Relaxed surfaces of GaTaO4 (P2/c)

Miller indices refer to the conventional cell with roughly a = 4.6 Å, b = 5.6 Å, c = 5.0 Å, beta = 90.3°. A slab's termination, or an adsorbate's site, needn't be the most stable one. Unless it was free, the lattice is the bulk crystal's, which may come from another functional.

A (110) slab (12 Ga, 48 O and 12 Ta atoms), relaxed in r2SCAN:
72
Lattice="4.9233 7.224 0 -5.0085 7.224 0 0 0 24.7268" pbc="T T F"
O 0.951 5.188 5.859
O -3.512 8.828 5.86
O 1.453 8.828 5.86
O 0.91 12.411 5.859
Ga -3.617 7.006 6.442
Ga 1.347 7.006 6.441
Ta 1.057 3.374 6.508
Ta 1.014 10.598 6.508
O -0.612 2.956 7.047
O -1.933 6.479 6.957
O 3.03 6.479 6.958
O -0.655 10.18 7.048
O 1.983 3.679 8.095
O -4.547 7.352 8.09
O 0.418 7.353 8.09
O 1.941 10.903 8.094
Ta -1.263 6.469 8.666
Ta 3.702 6.469 8.666
Ga -1.291 2.936 8.815
Ga -1.333 10.158 8.815
O -0.428 4.779 8.946
O -2.117 8.385 8.943
O 2.85 8.385 8.944
O -0.471 12.003 8.947
O -2.906 6.046 9.706
O 2.059 6.046 9.706
O 0.371 2.422 9.75
O 0.328 9.646 9.751
Ga 1.187 4.319 9.92
Ga 1.145 11.543 9.919
Ta -3.751 7.98 9.971
Ta 1.216 7.98 9.971
O -2.132 3.452 10.555
O -0.408 7.054 10.55
O 4.557 7.054 10.55
O -2.176 10.675 10.556
O 0.358 4.469 11.674
O -2.883 8.072 11.669
O 2.082 8.073 11.67
O 0.315 11.694 11.674
Ta -1.266 3.544 12.253
Ga -1.237 7.205 12.303
Ga 3.729 7.204 12.304
Ta -1.309 10.768 12.254
O -0.378 1.879 12.473
O -2.109 5.479 12.519
O 2.855 5.479 12.517
O -0.422 9.102 12.474
O 2.066 3.139 13.281
O -4.588 6.745 13.278
O 0.378 6.746 13.279
O 2.023 10.364 13.282
Ga -3.726 8.588 13.409
Ga 1.241 8.588 13.41
Ta 1.212 5.055 13.558
Ta 1.17 12.279 13.558
O -0.471 4.175 14.135
O -2.034 7.849 14.13
O 2.933 7.85 14.131
O -0.514 11.399 14.134
O 0.606 1.346 15.177
O 0.563 8.569 15.178
O -3.085 5.048 15.268
O 1.884 5.048 15.266
Ta -1.108 8.158 15.717
Ta 3.859 8.158 15.717
Ga -1.399 4.529 15.785
Ga -1.439 11.752 15.785
O -1.502 2.705 16.366
O -1.008 6.345 16.367
O 3.96 6.345 16.368
O -1.544 9.929 16.366

A (110) slab with H2O added as an adsorbate (12 Ga, 2 H, 49 O and 12 Ta atoms), relaxed in r2SCAN with the first 24 atoms held:
75
Lattice="4.9233 7.224 0 -5.0085 7.224 0 0 0 24.7268" pbc="T T F"
O 0.951 5.188 5.859
O -3.512 8.828 5.86
O 1.453 8.828 5.86
O 0.91 12.411 5.859
Ga -3.617 7.006 6.442
Ga 1.347 7.006 6.441
Ta 1.057 3.374 6.508
Ta 1.014 10.598 6.508
O -0.612 2.956 7.047
O -1.933 6.479 6.957
O 3.03 6.479 6.958
O -0.655 10.18 7.048
O 1.983 3.679 8.095
O -4.547 7.352 8.09
O 0.418 7.353 8.09
O 1.941 10.903 8.094
Ta -1.263 6.469 8.666
Ta 3.702 6.469 8.666
Ga -1.291 2.936 8.815
Ga -1.333 10.158 8.815
O -0.428 4.779 8.946
O -2.117 8.385 8.943
O 2.85 8.385 8.944
O -0.471 12.003 8.947
O -2.906 6.047 9.703
O 2.06 6.046 9.707
O 0.373 2.42 9.751
O 0.326 9.655 9.758
Ga 1.193 4.32 9.91
Ga 1.147 11.546 9.92
Ta -3.749 7.977 9.972
Ta 1.208 7.982 9.977
O -2.135 3.446 10.544
O 4.563 7.042 10.558
O -0.413 7.062 10.559
O -2.166 10.679 10.559
O 0.361 4.461 11.661
O -2.89 8.063 11.673
O 2.075 8.081 11.665
O 0.357 11.72 11.693
Ta -1.253 3.512 12.231
Ta -1.273 10.8 12.24
Ga -1.245 7.227 12.342
Ga 3.732 7.197 12.3
O -0.363 1.849 12.453
O -2.083 5.469 12.516
O 2.855 5.475 12.504
O -0.42 9.118 12.48
O 2.113 3.161 13.301
O 0.367 6.742 13.286
O 2.051 10.355 13.292
O -4.59 6.746 13.377
Ga -3.695 8.606 13.413
Ga 1.231 8.583 13.433
Ta 1.198 5.052 13.535
Ta 1.242 12.292 13.602
O -0.429 4.064 14.109
O 2.911 7.77 14.076
O -0.47 11.432 14.131
O -2.053 7.853 14.156
O 0.645 1.495 15.181
O 1.874 5.197 15.244
O 0.511 8.703 15.169
O -2.903 4.997 15.273
Ta 3.94 8.023 15.617
Ta -1.209 8.581 15.719
Ga -1.422 11.927 15.725
Ga -1.412 4.025 15.772
O 4.113 6.319 16.417
O 3.187 9.534 16.389
O -1.621 10.265 16.417
H 0.477 5.032 16.684
O -0.449 4.989 16.965
H -0.941 6.4 17.122
O -1.272 7.371 17.096

A (110) slab with H2O added as an adsorbate (12 Ga, 2 H, 49 O and 12 Ta atoms), relaxed in r2SCAN with the first 24 atoms held:
75
Lattice="4.9233 7.224 0 -5.0085 7.224 0 0 0 24.7268" pbc="T T F"
O 0.951 5.188 5.859
O -3.512 8.828 5.86
O 1.453 8.828 5.86
O 0.91 12.411 5.859
Ga -3.617 7.006 6.442
Ga 1.347 7.006 6.441
Ta 1.057 3.374 6.508
Ta 1.014 10.598 6.508
O -0.612 2.956 7.047
O -1.933 6.479 6.957
O 3.03 6.479 6.958
O -0.655 10.18 7.048
O 1.983 3.679 8.095
O -4.547 7.352 8.09
O 0.418 7.353 8.09
O 1.941 10.903 8.094
Ta -1.263 6.469 8.666
Ta 3.702 6.469 8.666
Ga -1.291 2.936 8.815
Ga -1.333 10.158 8.815
O -0.428 4.779 8.946
O -2.117 8.385 8.943
O 2.85 8.385 8.944
O -0.471 12.003 8.947
O 0.376 2.427 9.746
O -2.907 6.046 9.704
O 2.06 6.049 9.705
O 0.325 9.649 9.758
Ga 1.195 4.322 9.919
Ga 1.145 11.544 9.917
Ta -3.756 7.98 9.967
Ta 1.216 7.985 9.976
O -2.14 3.44 10.541
O -0.407 7.057 10.559
O 4.554 7.053 10.551
O -2.157 10.68 10.57
O 0.369 4.48 11.664
O -2.881 8.078 11.658
O 2.045 8.075 11.685
O 0.335 11.708 11.684
Ta -1.246 3.533 12.224
Ga -1.24 7.207 12.301
Ga 3.711 7.229 12.305
Ta -1.294 10.795 12.267
O -0.372 1.865 12.425
O -2.09 5.463 12.478
O 2.846 5.49 12.5
O -0.43 9.116 12.516
O 2.092 3.147 13.288
O -4.607 6.763 13.303
O 2.045 10.384 13.299
O 0.331 6.738 13.376
Ga -3.691 8.588 13.397
Ga 1.218 8.63 13.466
Ta 1.208 12.317 13.544
Ta 1.231 5.045 13.575
O -0.428 4.092 14.098
O -2.081 7.699 14.102
O 2.908 7.868 14.109
O -0.486 11.473 14.172
O 0.602 1.554 15.107
O 2.017 5.16 15.217
O 0.534 8.613 15.242
O -3.016 5.107 15.252
Ta -0.965 7.636 15.635
Ga -1.395 4.357 15.729
Ta 3.877 8.31 15.653
Ga -1.26 12.185 15.786
O -0.626 5.918 16.297
O -1.587 2.702 16.471
O 4.059 6.653 16.491
O -1.777 8.582 16.992
H -1.545 9.557 17.148
O -1.021 11.001 17.129
H -0.88 11.453 17.966

A (110) slab with H2O added as an adsorbate (12 Ga, 2 H, 49 O and 12 Ta atoms), relaxed in r2SCAN with the first 24 atoms held:
75
Lattice="4.9233 7.224 0 -5.0085 7.224 0 0 0 24.7268" pbc="T T F"
O 0.951 5.188 5.859
O -3.512 8.828 5.86
O 1.453 8.828 5.86
O 0.91 12.411 5.859
Ga -3.617 7.006 6.442
Ga 1.347 7.006 6.441
Ta 1.057 3.374 6.508
Ta 1.014 10.598 6.508
O -0.612 2.956 7.047
O -1.933 6.479 6.957
O 3.03 6.479 6.958
O -0.655 10.18 7.048
O 1.983 3.679 8.095
O -4.547 7.352 8.09
O 0.418 7.353 8.09
O 1.941 10.903 8.094
Ta -1.263 6.469 8.666
Ta 3.702 6.469 8.666
Ga -1.291 2.936 8.815
Ga -1.333 10.158 8.815
O -0.428 4.779 8.946
O -2.117 8.385 8.943
O 2.85 8.385 8.944
O -0.471 12.003 8.947
O -2.906 6.047 9.703
O 2.06 6.046 9.706
O 0.373 2.42 9.751
O 0.326 9.655 9.757
Ga 1.193 4.319 9.91
Ga 1.147 11.546 9.92
Ta -3.749 7.977 9.972
Ta 1.208 7.982 9.976
O -2.134 3.446 10.544
O 4.563 7.042 10.558
O -0.413 7.062 10.559
O -2.166 10.679 10.558
O 0.361 4.461 11.661
O -2.89 8.063 11.673
O 2.076 8.08 11.665
O 0.357 11.72 11.693
Ta -1.252 3.511 12.231
Ta -1.274 10.8 12.24
Ga -1.245 7.226 12.342
Ga 3.732 7.196 12.3
O -0.363 1.848 12.452
O -2.083 5.469 12.516
O 2.855 5.475 12.504
O -0.42 9.117 12.478
O 2.113 3.161 13.3
O 0.367 6.742 13.286
O 2.051 10.355 13.291
O -4.59 6.746 13.377
Ga -3.695 8.606 13.414
Ga 1.231 8.583 13.432
Ta 1.198 5.052 13.536
Ta 1.242 12.292 13.601
O -0.429 4.063 14.107
O 2.91 7.77 14.076
O -0.47 11.431 14.131
O -2.053 7.855 14.157
O 0.643 1.495 15.18
O 1.874 5.194 15.245
O 0.513 8.705 15.167
O -2.902 4.996 15.274
Ta 3.939 8.023 15.617
Ta -1.208 8.582 15.719
Ga -1.421 11.925 15.726
Ga -1.411 4.025 15.772
O 4.112 6.318 16.415
O 3.187 9.535 16.39
O -1.62 10.265 16.42
H 0.483 5.027 16.68
O -0.443 4.987 16.961
H -0.936 6.399 17.122
O -1.268 7.369 17.093

A (110) slab with NH3 added as an adsorbate (12 Ga, 3 H, 1 N, 48 O and 12 Ta atoms), relaxed in r2SCAN with the first 24 atoms held:
76
Lattice="4.9233 7.224 0 -5.0085 7.224 0 0 0 24.7268" pbc="T T F"
O 0.951 5.188 5.859
O -3.512 8.828 5.86
O 1.453 8.828 5.86
O 0.91 12.411 5.859
Ga -3.617 7.006 6.442
Ga 1.347 7.006 6.441
Ta 1.057 3.374 6.508
Ta 1.014 10.598 6.508
O -0.612 2.956 7.047
O -1.933 6.479 6.957
O 3.03 6.479 6.958
O -0.655 10.18 7.048
O 1.983 3.679 8.095
O -4.547 7.352 8.09
O 0.418 7.353 8.09
O 1.941 10.903 8.094
Ta -1.263 6.469 8.666
Ta 3.702 6.469 8.666
Ga -1.291 2.936 8.815
Ga -1.333 10.158 8.815
O -0.428 4.779 8.946
O -2.117 8.385 8.943
O 2.85 8.385 8.944
O -0.471 12.003 8.947
O -2.907 6.045 9.701
O 2.06 6.046 9.709
O 0.373 2.423 9.753
O 0.326 9.656 9.759
Ga 1.194 4.319 9.909
Ga 1.147 11.546 9.917
Ta -3.749 7.978 9.969
Ta 1.206 7.982 9.982
O -2.134 3.442 10.543
O 4.563 7.042 10.557
O -0.413 7.063 10.562
O -2.163 10.682 10.559
O 0.367 4.458 11.666
O -2.891 8.063 11.663
O 2.076 8.088 11.669
O 0.368 11.72 11.696
Ta -1.25 3.508 12.224
Ta -1.267 10.794 12.241
Ga 3.731 7.205 12.293
Ga -1.249 7.229 12.359
O -0.353 1.85 12.457
O -2.078 5.459 12.509
O 2.862 5.478 12.501
O -0.414 9.118 12.476
O 2.123 3.16 13.303
O 0.376 6.737 13.281
O 2.069 10.356 13.304
O -4.598 6.745 13.376
Ga -3.68 8.599 13.415
Ta 1.214 5.058 13.526
Ga 1.228 8.589 13.454
Ta 1.244 12.302 13.59
O -0.42 4.065 14.119
O -2.063 7.816 14.127
O 2.921 7.766 14.073
O -0.461 11.429 14.124
O 0.649 1.488 15.183
O 1.885 5.199 15.242
O 0.545 8.702 15.178
O -2.906 4.989 15.276
Ta 3.95 7.998 15.61
Ga -1.448 3.973 15.71
Ta -1.207 8.578 15.718
Ga -1.411 11.9 15.726
O 4.126 6.302 16.415
O 3.215 9.511 16.421
O -1.618 10.277 16.468
H 0.581 4.954 16.714
N -0.386 4.903 17.046
O -1.249 7.383 17.02
H -0.739 5.907 17.144
H -0.401 4.434 17.945

A (110) slab (12 Ga, 48 O and 12 Ta atoms), relaxed in r2SCAN with the first 24 atoms held:
72
Lattice="4.9233 7.224 0 -5.0085 7.224 0 0 0 24.7268" pbc="T T F"
O 0.951 5.188 5.859
O -3.512 8.828 5.86
O 1.453 8.828 5.86
O 0.91 12.411 5.859
Ga -3.617 7.006 6.442
Ga 1.347 7.006 6.441
Ta 1.057 3.374 6.508
Ta 1.014 10.598 6.508
O -0.612 2.956 7.047
O -1.933 6.479 6.957
O 3.03 6.479 6.958
O -0.655 10.18 7.048
O 1.983 3.679 8.095
O -4.547 7.352 8.09
O 0.418 7.353 8.09
O 1.941 10.903 8.094
Ta -1.263 6.469 8.666
Ta 3.702 6.469 8.666
Ga -1.291 2.936 8.815
Ga -1.333 10.158 8.815
O -0.428 4.779 8.946
O -2.117 8.385 8.943
O 2.85 8.385 8.944
O -0.471 12.003 8.947
O -2.908 6.043 9.7
O 2.06 6.052 9.711
O 0.37 2.427 9.753
O 0.328 9.655 9.752
Ga 1.211 4.32 9.9
Ga 1.145 11.547 9.909
Ta -3.749 7.98 9.972
Ta 1.202 7.983 9.986
O -2.147 3.433 10.548
O 4.56 7.041 10.555
O -0.412 7.064 10.565
O -2.15 10.685 10.56
O 0.383 4.458 11.654
O -2.885 8.07 11.652
O 2.067 8.112 11.683
O 0.406 11.687 11.711
Ta -1.199 3.53 12.181
Ga 3.705 7.213 12.285
Ta -1.271 10.79 12.263
O -0.347 1.857 12.44
Ga -1.248 7.224 12.378
O -2.081 5.438 12.486
O 2.862 5.471 12.496
O -0.4 9.122 12.488
O 2.121 3.158 13.308
O 0.384 6.726 13.284
O -4.612 6.777 13.33
Ga -3.674 8.608 13.42
Ga 1.232 8.555 13.478
O 2.186 10.333 13.479
Ta 1.2 12.371 13.548
Ta 1.228 5.056 13.593
O -0.408 4.062 14.111
O 2.955 7.734 14.088
O -2.076 7.779 14.096
O -0.449 11.433 14.112
O 0.629 1.436 15.172
O 1.952 5.203 15.244
O 0.604 8.694 15.194
Ga -1.847 3.631 15.258
O -2.958 5.053 15.252
Ta 3.96 7.928 15.647
Ta -1.171 8.5 15.725
Ga -1.39 11.829 15.794
O 4.192 6.237 16.42
O 3.207 9.484 16.409
O -1.59 10.202 16.481
O -1.207 7.295 16.966
